Relaxed structures from a DFT study of Fe on Al's site at the antiphase boundary on (110) in RhAl (Pm-3m)

They can include metastable forms and reference structures, such as a clean host or a free molecule. Learned potentials proposed many of the starting structures, and made any amorphous part.

A guest at one site (Al65FeRh66, net moment 4.2 μB), relaxed in r2SCAN:
132
Lattice="0 8.4251 0 -8.9361 0 0 -1.4894 0.828 23.3657" pbc="T T T"
Rh -8.933 1.668 0.922
Rh -5.955 1.668 0.921
Rh -2.976 1.667 0.918
Al -7.444 3.772 0.921
Al -4.467 3.772 0.923
Al -1.485 3.772 0.923
Rh -8.934 5.877 0.922
Rh -5.955 5.877 0.921
Rh -2.976 5.877 0.918
Al -7.444 7.984 0.922
Al -4.466 7.984 0.921
Al -1.486 7.984 0.922
Al -7.444 1.664 3.033
Al -4.466 1.664 3.032
Al -1.487 1.664 3.032
Rh -8.934 3.771 3.02
Rh -5.955 3.771 3.019
Rh -2.977 3.771 3.017
Al -7.444 5.877 3.033
Al -4.466 5.877 3.032
Al -1.487 5.877 3.032
Rh -8.933 7.984 3.019
Rh -5.955 7.984 3.019
Rh -2.976 7.984 3.016
Rh -8.934 1.662 5.115
Rh -5.956 1.662 5.115
Rh -2.977 1.662 5.114
Al -7.445 3.767 5.143
Al -4.466 3.767 5.143
Al -1.488 3.767 5.143
Rh -8.934 5.875 5.115
Rh -5.956 5.875 5.114
Rh -2.977 5.875 5.114
Al -7.444 7.979 5.143
Al -4.466 7.979 5.143
Al -1.487 7.979 5.142
Rh -8.934 3.756 7.199
Rh -5.956 3.756 7.199
Rh -2.977 3.756 7.199
Rh -8.934 7.969 7.199
Rh -5.955 7.969 7.199
Rh -2.976 7.968 7.2
Al -7.444 1.649 7.271
Al -4.465 1.649 7.271
Al -1.487 1.649 7.27
Al -7.443 5.861 7.271
Al -4.465 5.861 7.271
Al -1.487 5.861 7.27
Rh -8.933 1.575 9.302
Rh -5.953 1.576 9.303
Rh -2.975 1.575 9.303
Rh -8.932 5.788 9.302
Rh -5.953 5.788 9.303
Rh -2.974 5.788 9.303
Al -7.445 3.698 9.386
Al -4.466 3.698 9.387
Al -1.487 3.698 9.387
Al -7.444 7.91 9.387
Al -4.466 7.91 9.387
Al -1.487 7.91 9.387
Al -8.933 0.462 11.606
Al -5.953 0.463 11.608
Al -2.975 0.462 11.608
Al -8.932 4.675 11.607
Al -5.953 4.675 11.608
Al -2.975 4.675 11.608
Rh -7.445 2.585 11.691
Rh -4.466 2.584 11.692
Rh -1.488 2.585 11.691
Rh -7.444 6.797 11.691
Rh -4.466 6.797 11.691
Rh -1.487 6.797 11.691
Al -8.933 2.511 13.723
Al -5.955 2.511 13.724
Al -2.975 2.511 13.724
Al -8.933 6.723 13.724
Al -5.955 6.724 13.724
Al -2.975 6.724 13.724
Rh -7.443 4.616 13.793
Rh -4.464 4.616 13.795
Rh -1.485 4.616 13.793
Rh -7.444 8.829 13.793
Rh -4.465 8.829 13.796
Rh -1.485 8.829 13.794
Rh -7.443 2.5 15.877
Rh -4.464 2.499 15.88
Rh -1.485 2.5 15.877
Al -8.932 4.606 15.852
Al -5.955 4.606 15.851
Al -2.973 4.606 15.851
Rh -7.443 6.709 15.877
Rh -4.464 6.709 15.88
Rh -1.485 6.709 15.877
Al -8.932 8.818 15.852
Al -5.954 8.819 15.852
Al -2.974 8.819 15.853
Al -8.933 2.488 17.97
Al -5.955 2.496 17.962
Al -2.974 2.496 17.962
Rh -7.443 4.601 17.972
Rh -4.465 4.601 17.975
Rh -1.486 4.601 17.973
Al -8.933 6.716 17.97
Al -5.955 6.708 17.962
Al -2.974 6.708 17.962
Rh -7.436 8.813 17.967
Rh -4.465 8.813 17.979
Rh -1.493 8.813 17.968
Rh -7.436 2.504 20.075
Rh -4.465 2.496 20.077
Rh -1.494 2.503 20.077
Al -8.933 4.6 20.073
Al -5.956 4.601 20.073
Al -2.974 4.601 20.072
Rh -7.436 6.697 20.075
Rh -4.465 6.704 20.077
Rh -1.493 6.697 20.077
Fe -8.933 8.813 20.073
Al -5.965 8.813 20.073
Al -2.965 8.813 20.073
Al -8.933 2.486 22.172
Al -5.956 2.494 22.18
Al -2.974 2.494 22.18
Rh -7.444 4.6 22.185
Rh -4.465 4.6 22.183
Rh -1.486 4.6 22.186
Al -8.933 6.715 22.172
Al -5.956 6.706 22.18
Al -2.974 6.706 22.18
Rh -7.437 8.812 22.19
Rh -4.465 8.813 22.18
Rh -1.494 8.812 22.192

A guest at one site (Al65FeRh66, net moment 4.4 μB), relaxed in r2SCAN:
132
Lattice="0 8.4251 0 -8.9361 0 0 -1.4894 0.828 23.3657" pbc="T T T"
Rh -8.933 1.666 0.918
Rh -5.955 1.666 0.918
Rh -2.976 1.665 0.918
Al -7.444 3.772 0.922
Al -4.465 3.771 0.922
Al -1.486 3.772 0.922
Rh -8.933 5.878 0.918
Rh -5.954 5.878 0.918
Rh -2.976 5.878 0.918
Al -7.444 7.984 0.922
Al -4.465 7.984 0.922
Al -1.486 7.984 0.922
Al -7.444 1.664 3.033
Al -4.465 1.664 3.032
Al -1.486 1.664 3.033
Rh -8.933 3.772 3.017
Rh -5.955 3.771 3.017
Rh -2.976 3.771 3.017
Al -7.444 5.877 3.033
Al -4.465 5.877 3.033
Al -1.486 5.877 3.033
Rh -8.933 7.984 3.018
Rh -5.955 7.984 3.018
Rh -2.976 7.984 3.018
Rh -8.934 1.663 5.114
Rh -5.954 1.663 5.114
Rh -2.977 1.662 5.114
Al -7.444 3.767 5.143
Al -4.465 3.767 5.142
Al -1.487 3.767 5.143
Rh -8.934 5.874 5.117
Rh -5.955 5.875 5.114
Rh -2.976 5.875 5.114
Al -7.444 7.979 5.144
Al -4.465 7.98 5.144
Al -1.487 7.979 5.144
Rh -8.934 3.752 7.201
Rh -5.955 3.758 7.199
Rh -2.976 3.758 7.199
Rh -8.934 7.972 7.199
Rh -5.955 7.969 7.201
Rh -2.976 7.97 7.202
Al -7.441 1.649 7.268
Al -4.465 1.649 7.273
Al -1.489 1.649 7.269
Al -7.445 5.862 7.272
Al -4.465 5.863 7.269
Al -1.485 5.862 7.272
Rh -8.931 1.587 9.301
Rh -5.957 1.579 9.304
Rh -2.97 1.579 9.305
Rh -8.932 5.791 9.304
Rh -5.95 5.792 9.302
Rh -2.978 5.792 9.302
Al -7.438 3.708 9.383
Al -4.466 3.7 9.387
Al -1.493 3.708 9.383
Al -7.444 7.914 9.389
Al -4.466 7.917 9.39
Al -1.487 7.913 9.39
Fe -8.935 0.446 11.571
Al -5.966 0.463 11.611
Al -2.964 0.463 11.611
Al -8.933 4.673 11.607
Al -5.949 4.674 11.608
Al -2.98 4.674 11.608
Rh -7.449 2.584 11.685
Rh -4.467 2.584 11.692
Rh -1.483 2.584 11.684
Rh -7.445 6.791 11.694
Rh -4.467 6.8 11.692
Rh -1.488 6.79 11.696
Al -8.934 2.499 13.717
Al -5.956 2.511 13.723
Al -2.974 2.511 13.723
Al -8.934 6.731 13.726
Al -5.955 6.723 13.725
Al -2.977 6.723 13.726
Rh -7.443 4.616 13.792
Rh -4.465 4.615 13.796
Rh -1.486 4.615 13.793
Rh -7.441 8.827 13.799
Rh -4.465 8.83 13.795
Rh -1.489 8.828 13.8
Al -8.933 4.604 15.85
Rh -7.443 2.499 15.88
Rh -4.464 2.498 15.881
Rh -1.486 2.499 15.881
Al -5.956 4.605 15.852
Al -2.974 4.605 15.852
Rh -7.443 6.707 15.884
Rh -4.464 6.709 15.881
Rh -1.486 6.707 15.884
Al -8.933 8.818 15.851
Al -5.955 8.818 15.851
Al -2.975 8.818 15.851
Al -8.933 2.495 17.962
Al -5.955 2.495 17.962
Al -2.975 2.495 17.962
Rh -7.443 4.6 17.979
Rh -4.465 4.601 17.978
Rh -1.486 4.6 17.979
Al -8.933 6.707 17.963
Al -5.954 6.707 17.963
Al -2.975 6.707 17.963
Rh -7.444 8.813 17.977
Rh -4.465 8.813 17.977
Rh -1.486 8.813 17.978
Rh -7.443 2.493 20.077
Rh -4.465 2.493 20.076
Rh -1.486 2.493 20.077
Al -8.933 4.6 20.073
Al -5.954 4.6 20.073
Al -2.976 4.6 20.073
Rh -7.444 6.706 20.077
Rh -4.465 6.706 20.077
Rh -1.486 6.706 20.077
Al -8.933 8.813 20.073
Al -5.954 8.813 20.072
Al -2.975 8.813 20.072
Al -8.933 2.493 22.18
Al -5.954 2.493 22.18
Al -2.976 2.493 22.18
Rh -7.444 4.6 22.181
Rh -4.465 4.6 22.181
Rh -1.486 4.6 22.18
Al -8.933 6.706 22.181
Al -5.954 6.706 22.18
Al -2.976 6.706 22.18
Rh -7.444 8.812 22.181
Rh -4.465 8.812 22.18
Rh -1.486 8.812 22.18

A guest at one site (Al65FeRh66, net moment 4.3 μB), relaxed in r2SCAN:
132
Lattice="0 8.4251 0 -8.9361 0 0 -1.4894 0.828 23.3657" pbc="T T T"
Rh -8.933 1.666 0.918
Rh -5.954 1.666 0.918
Rh -2.976 1.666 0.918
Al -7.444 3.772 0.922
Al -4.465 3.772 0.922
Al -1.487 3.772 0.922
Rh -8.933 5.879 0.918
Rh -5.955 5.879 0.918
Rh -2.976 5.879 0.918
Al -7.444 7.985 0.922
Al -4.465 7.985 0.922
Al -1.487 7.985 0.922
Al -7.444 1.665 3.032
Al -4.466 1.665 3.032
Al -1.487 1.664 3.032
Rh -8.934 3.772 3.017
Rh -5.955 3.771 3.017
Rh -2.976 3.772 3.017
Al -7.444 5.877 3.033
Al -4.466 5.877 3.032
Al -1.487 5.877 3.033
Rh -8.934 7.984 3.017
Rh -5.955 7.985 3.017
Rh -2.976 7.984 3.017
Rh -8.934 1.663 5.114
Rh -5.955 1.663 5.114
Rh -2.977 1.662 5.114
Al -7.444 3.767 5.143
Al -4.466 3.767 5.142
Al -1.487 3.767 5.143
Rh -8.934 5.876 5.114
Rh -5.955 5.875 5.114
Rh -2.977 5.875 5.114
Al -7.444 7.98 5.143
Al -4.466 7.98 5.143
Al -1.487 7.98 5.143
Rh -8.934 3.756 7.2
Rh -5.955 3.757 7.198
Rh -2.977 3.757 7.198
Rh -8.934 7.969 7.2
Rh -5.955 7.97 7.199
Rh -2.977 7.97 7.199
Al -7.444 1.649 7.272
Al -1.486 1.649 7.271
Al -4.466 1.651 7.27
Al -7.444 5.862 7.272
Al -4.465 5.862 7.269
Al -1.485 5.862 7.272
Rh -8.933 1.576 9.305
Rh -5.955 1.577 9.304
Rh -2.973 1.577 9.303
Rh -8.931 5.784 9.306
Rh -5.953 5.789 9.302
Rh -2.975 5.788 9.302
Al -7.442 3.698 9.386
Al -4.467 3.697 9.386
Al -1.489 3.699 9.386
Al -7.446 7.911 9.387
Al -4.466 7.912 9.386
Al -1.486 7.911 9.388
Al -8.933 0.465 11.617
Al -5.953 0.461 11.605
Al -2.976 0.461 11.606
Al -8.933 4.67 11.613
Al -5.952 4.675 11.605
Al -2.977 4.674 11.606
Rh -7.44 2.582 11.686
Rh -4.467 2.585 11.695
Rh -1.49 2.582 11.686
Rh -7.443 6.796 11.688
Rh -4.466 6.797 11.69
Rh -1.49 6.796 11.688
Fe -8.932 2.514 13.722
Al -5.961 2.509 13.728
Al -2.969 2.509 13.727
Al -8.934 6.723 13.723
Al -5.954 6.723 13.724
Al -2.977 6.723 13.725
Rh -7.438 4.62 13.789
Rh -4.465 4.618 13.795
Rh -1.491 4.62 13.79
Rh -7.439 8.823 13.79
Rh -4.464 8.827 13.795
Rh -1.49 8.823 13.791
Al -8.933 4.595 15.844
Al -8.933 8.827 15.845
Rh -7.435 2.497 15.886
Rh -4.464 2.498 15.882
Rh -1.494 2.497 15.887
Al -5.956 4.605 15.852
Al -2.973 4.605 15.852
Rh -7.443 6.709 15.882
Rh -4.464 6.709 15.882
Rh -1.485 6.709 15.882
Al -5.955 8.818 15.852
Al -2.973 8.818 15.852
Al -8.933 2.495 17.959
Al -5.955 2.495 17.962
Al -2.974 2.495 17.962
Rh -7.444 4.603 17.98
Rh -4.465 4.602 17.978
Rh -1.486 4.603 17.981
Al -8.933 6.708 17.961
Al -5.956 6.708 17.963
Al -2.973 6.708 17.963
Rh -7.444 8.811 17.98
Rh -4.465 8.812 17.977
Rh -1.486 8.811 17.981
Rh -7.444 2.494 20.077
Rh -4.465 2.494 20.075
Rh -1.486 2.494 20.078
Al -8.933 4.601 20.073
Al -5.955 4.601 20.072
Al -2.975 4.601 20.072
Rh -7.444 6.706 20.079
Rh -4.465 6.706 20.076
Rh -1.486 6.706 20.079
Al -8.933 8.813 20.073
Al -5.955 8.813 20.072
Al -2.975 8.813 20.073
Al -8.933 2.494 22.181
Al -5.955 2.494 22.179
Al -2.976 2.494 22.18
Rh -7.444 4.6 22.18
Rh -4.465 4.6 22.18
Rh -1.486 4.6 22.181
Al -8.933 6.707 22.18
Al -5.954 6.706 22.18
Al -2.976 6.707 22.18
Rh -7.444 8.813 22.181
Rh -4.465 8.813 22.18
Rh -1.486 8.813 22.181

A guest at one site (Al65FeRh66, net moment 4.3 μB), relaxed in r2SCAN:
132
Lattice="0 8.4251 0 -8.9361 0 0 -1.4894 0.828 23.3657" pbc="T T T"
Rh -8.933 1.666 0.919
Rh -5.955 1.666 0.918
Rh -2.976 1.666 0.918
Al -7.444 3.772 0.922
Al -4.465 3.772 0.922
Al -1.487 3.772 0.922
Rh -8.933 5.879 0.919
Rh -5.955 5.879 0.919
Rh -2.976 5.879 0.918
Al -7.444 7.985 0.923
Al -4.465 7.984 0.922
Al -1.487 7.985 0.922
Al -7.444 1.664 3.032
Al -4.466 1.664 3.032
Al -1.487 1.664 3.032
Rh -8.934 3.772 3.017
Rh -5.955 3.772 3.017
Rh -2.976 3.772 3.017
Al -7.444 5.877 3.032
Al -4.466 5.877 3.032
Al -1.487 5.877 3.032
Rh -8.934 7.984 3.017
Rh -5.955 7.984 3.017
Rh -2.976 7.984 3.017
Rh -8.934 1.663 5.114
Rh -5.956 1.662 5.114
Rh -2.977 1.662 5.114
Al -7.445 3.767 5.143
Al -4.466 3.767 5.143
Al -1.487 3.767 5.143
Rh -8.935 5.875 5.114
Rh -5.956 5.875 5.114
Rh -2.977 5.875 5.114
Al -7.444 7.979 5.142
Al -4.466 7.979 5.143
Al -1.487 7.979 5.143
Rh -8.934 3.756 7.199
Rh -5.956 3.756 7.199
Rh -2.977 3.756 7.199
Rh -8.934 7.969 7.198
Rh -5.955 7.969 7.199
Rh -2.977 7.969 7.199
Al -7.444 1.65 7.271
Al -4.466 1.649 7.27
Al -1.487 1.65 7.27
Al -7.444 5.862 7.271
Al -4.466 5.862 7.27
Al -1.486 5.862 7.27
Rh -8.932 1.575 9.302
Rh -5.953 1.575 9.303
Rh -2.975 1.575 9.303
Rh -8.933 5.789 9.303
Rh -5.953 5.787 9.302
Rh -2.976 5.787 9.302
Al -7.446 3.698 9.387
Al -4.466 3.697 9.385
Al -1.486 3.698 9.387
Al -7.444 7.911 9.386
Al -4.466 7.91 9.388
Al -1.487 7.91 9.387
Al -8.932 0.461 11.607
Al -5.955 0.462 11.608
Al -2.974 0.463 11.609
Al -8.932 4.675 11.609
Al -5.955 4.674 11.606
Al -2.973 4.674 11.607
Rh -7.446 2.586 11.689
Rh -4.466 2.584 11.69
Rh -1.485 2.586 11.689
Rh -7.444 6.796 11.688
Rh -4.466 6.796 11.692
Rh -1.488 6.796 11.688
Al -8.933 2.505 13.729
Al -5.955 2.51 13.722
Al -2.975 2.51 13.723
Al -8.933 6.73 13.728
Al -5.955 6.723 13.723
Al -2.975 6.723 13.724
Rh -7.443 4.617 13.79
Rh -4.464 4.616 13.793
Rh -1.486 4.617 13.791
Rh -7.438 8.828 13.787
Rh -4.464 8.828 13.796
Rh -1.49 8.828 13.788
Rh -7.436 2.505 15.877
Rh -4.464 2.499 15.881
Rh -1.491 2.504 15.879
Al -8.933 4.605 15.851
Al -5.954 4.605 15.852
Al -2.974 4.605 15.851
Rh -7.438 6.703 15.877
Rh -4.464 6.708 15.881
Rh -1.49 6.703 15.879
Fe -8.932 8.819 15.858
Al -5.963 8.818 15.853
Al -2.966 8.818 15.853
Al -8.932 2.487 17.954
Al -5.955 2.495 17.962
Al -2.973 2.496 17.962
Rh -7.443 4.601 17.981
Rh -4.464 4.601 17.979
Rh -1.486 4.601 17.982
Al -8.932 6.716 17.955
Al -5.955 6.708 17.962
Al -2.973 6.708 17.962
Rh -7.435 8.813 17.987
Rh -4.464 8.813 17.978
Rh -1.493 8.813 17.988
Rh -7.444 2.496 20.08
Rh -4.465 2.495 20.077
Rh -1.486 2.496 20.08
Al -8.933 4.601 20.072
Al -5.956 4.601 20.073
Al -2.974 4.601 20.074
Rh -7.443 6.704 20.08
Rh -4.465 6.705 20.077
Rh -1.486 6.705 20.081
Al -8.933 8.813 20.072
Al -5.954 8.813 20.073
Al -2.975 8.813 20.073
Al -8.933 2.494 22.18
Al -5.955 2.494 22.18
Al -2.975 2.494 22.18
Rh -7.444 4.6 22.182
Rh -4.465 4.6 22.18
Rh -1.487 4.6 22.183
Al -8.933 6.706 22.18
Al -5.955 6.707 22.18
Al -2.975 6.707 22.18
Rh -7.444 8.813 22.181
Rh -4.465 8.813 22.179
Rh -1.486 8.813 22.182

A guest at one site (Al65FeRh66, net moment 4.1 μB), relaxed in r2SCAN:
132
Lattice="0 8.4251 0 -8.9361 0 0 -1.4894 0.828 23.3657" pbc="T T T"
Rh -8.941 1.666 0.929
Rh -5.948 1.666 0.928
Rh -2.976 1.666 0.917
Al -7.444 3.764 0.914
Al -4.467 3.772 0.921
Al -1.485 3.772 0.922
Rh -8.934 5.878 0.924
Rh -5.955 5.878 0.923
Rh -2.976 5.878 0.92
Al -7.444 7.992 0.914
Al -4.467 7.984 0.922
Al -1.485 7.984 0.922
Al -7.444 1.664 3.032
Al -4.467 1.664 3.031
Al -1.486 1.664 3.032
Rh -8.934 3.773 3.021
Rh -5.955 3.773 3.021
Rh -2.977 3.772 3.017
Al -7.444 5.877 3.032
Al -4.468 5.877 3.033
Al -1.485 5.876 3.033
Rh -8.934 7.982 3.021
Rh -5.955 7.982 3.02
Rh -2.976 7.982 3.017
Rh -8.934 1.662 5.116
Rh -5.956 1.662 5.115
Rh -2.977 1.662 5.113
Al -7.445 3.766 5.143
Al -4.467 3.766 5.143
Al -1.487 3.766 5.143
Rh -8.935 5.874 5.116
Rh -5.956 5.874 5.116
Rh -2.977 5.874 5.114
Al -7.445 7.979 5.143
Al -4.467 7.979 5.142
Al -1.487 7.979 5.143
Rh -8.934 3.756 7.2
Rh -5.956 3.756 7.2
Rh -2.977 3.756 7.199
Rh -8.934 7.968 7.2
Rh -5.956 7.968 7.2
Rh -2.977 7.969 7.199
Al -7.444 1.649 7.272
Al -4.465 1.649 7.27
Al -1.487 1.649 7.271
Al -7.444 5.861 7.271
Al -4.465 5.861 7.271
Al -1.487 5.861 7.27
Rh -8.932 1.575 9.303
Rh -5.953 1.575 9.303
Rh -2.975 1.575 9.303
Rh -8.933 5.788 9.303
Rh -5.954 5.788 9.303
Rh -2.974 5.788 9.303
Al -7.444 3.697 9.387
Al -4.466 3.698 9.387
Al -1.487 3.697 9.387
Al -7.444 7.91 9.387
Al -4.466 7.91 9.387
Al -1.487 7.91 9.387
Al -8.933 0.462 11.608
Al -5.954 0.463 11.607
Al -2.975 0.462 11.608
Al -8.932 4.675 11.607
Al -5.954 4.675 11.607
Al -2.975 4.675 11.608
Rh -7.444 2.585 11.691
Rh -4.466 2.585 11.691
Rh -1.488 2.585 11.691
Rh -7.444 6.797 11.692
Rh -4.466 6.797 11.691
Rh -1.487 6.797 11.691
Al -8.933 2.511 13.723
Al -5.954 2.511 13.724
Al -2.976 2.511 13.724
Al -8.933 6.724 13.724
Al -5.954 6.724 13.724
Al -2.976 6.724 13.723
Rh -7.443 4.617 13.794
Rh -4.464 4.616 13.795
Rh -1.485 4.616 13.795
Rh -7.443 8.829 13.794
Rh -4.464 8.829 13.795
Rh -1.485 8.829 13.795
Rh -7.443 2.498 15.879
Rh -4.464 2.498 15.882
Rh -1.485 2.498 15.879
Al -8.932 4.606 15.851
Al -5.954 4.606 15.852
Al -2.974 4.606 15.852
Rh -7.442 6.711 15.878
Rh -4.463 6.711 15.88
Rh -1.485 6.711 15.878
Al -8.932 8.818 15.852
Al -5.954 8.819 15.852
Al -2.974 8.819 15.852
Al -8.932 2.496 17.962
Al -5.954 2.496 17.963
Al -2.974 2.496 17.963
Rh -7.443 4.603 17.974
Rh -4.464 4.602 17.977
Rh -1.485 4.603 17.974
Al -8.932 6.708 17.963
Al -5.955 6.708 17.961
Al -2.973 6.708 17.962
Rh -7.443 8.812 17.973
Rh -4.464 8.813 17.977
Rh -1.486 8.812 17.974
Rh -7.436 2.494 20.065
Rh -4.465 2.494 20.077
Rh -1.493 2.494 20.067
Al -8.933 4.593 20.081
Al -5.956 4.601 20.073
Al -2.974 4.601 20.073
Rh -7.443 6.707 20.07
Rh -4.465 6.707 20.074
Rh -1.486 6.707 20.071
Al -8.933 8.821 20.081
Al -5.956 8.813 20.073
Al -2.974 8.813 20.073
Fe -8.933 2.494 22.18
Al -5.966 2.494 22.18
Al -2.964 2.494 22.18
Rh -7.436 4.61 22.179
Rh -4.465 4.602 22.18
Rh -1.494 4.61 22.181
Al -8.933 6.706 22.18
Al -5.956 6.706 22.18
Al -2.974 6.707 22.18
Rh -7.436 8.803 22.179
Rh -4.465 8.811 22.18
Rh -1.494 8.802 22.181
